Relaxed point defects in DyZrPb (P4/nmm)

Each is one defect in a periodic cell, named by the atoms that it adds and removes. Nearby atoms may have rearranged, and its site needn't be the most stable one. Unless it was free, the lattice is the bulk crystal's, which may come from another functional.

One Zr vacancy (Dy16Pb16Zr15, net moment 0.2 μB), relaxed in r2SCAN:
47
Lattice="0 -8.7858 8.3114 -8.7858 0 8.3114 -17.5715 -17.5715 16.6228" pbc="T T T"
Dy -5.491 -5.476 5.501
Dy -1.098 -5.491 5.516
Dy -5.491 -1.058 5.519
Pb -3.299 -3.273 6.059
Zr -5.491 -7.688 8.311
Zr -7.676 -5.503 8.311
Zr -3.306 -5.503 8.311
Pb -9.906 -9.879 10.563
Pb -5.491 -9.885 10.591
Pb -9.906 -5.496 10.563
Dy -7.703 -7.688 11.122
Dy -14.277 -14.317 13.831
Dy -9.884 -14.277 13.827
Dy -14.277 -9.899 13.813
Dy -9.884 -9.884 13.827
Pb -12.079 -7.688 14.343
Pb -7.701 -7.688 14.342
Pb -12.085 -12.102 14.371
Pb -7.683 -12.059 14.371
Zr -9.887 -16.473 16.624
Zr -16.383 -14.367 16.623
Zr -12.171 -14.367 16.623
Zr -14.277 -12.084 16.622
Zr -9.884 -12.08 16.623
Zr -16.462 -9.873 16.623
Zr -12.092 -9.873 16.623
Pb -18.648 -18.665 18.875
Pb -14.277 -18.683 18.904
Pb -18.648 -14.281 18.875
Pb -14.277 -14.264 18.904
Dy -16.434 -16.473 19.415
Dy -12.12 -16.473 19.415
Dy -16.473 -12.08 19.419
Dy -12.081 -12.08 19.419
Dy -18.67 -18.67 22.138
Pb -16.469 -20.888 22.682
Pb -20.853 -16.473 22.653
Pb -16.474 -16.473 22.655
Zr -18.666 -25.259 24.935
Zr -23.063 -20.863 24.933
Zr -18.67 -20.866 24.934
Zr -25.169 -18.58 24.934
Zr -20.956 -18.58 24.934
Pb -23.063 -23.062 27.214
Dy -20.851 -25.259 27.744
Dy -25.259 -20.866 27.73
Dy -20.866 -20.866 27.73
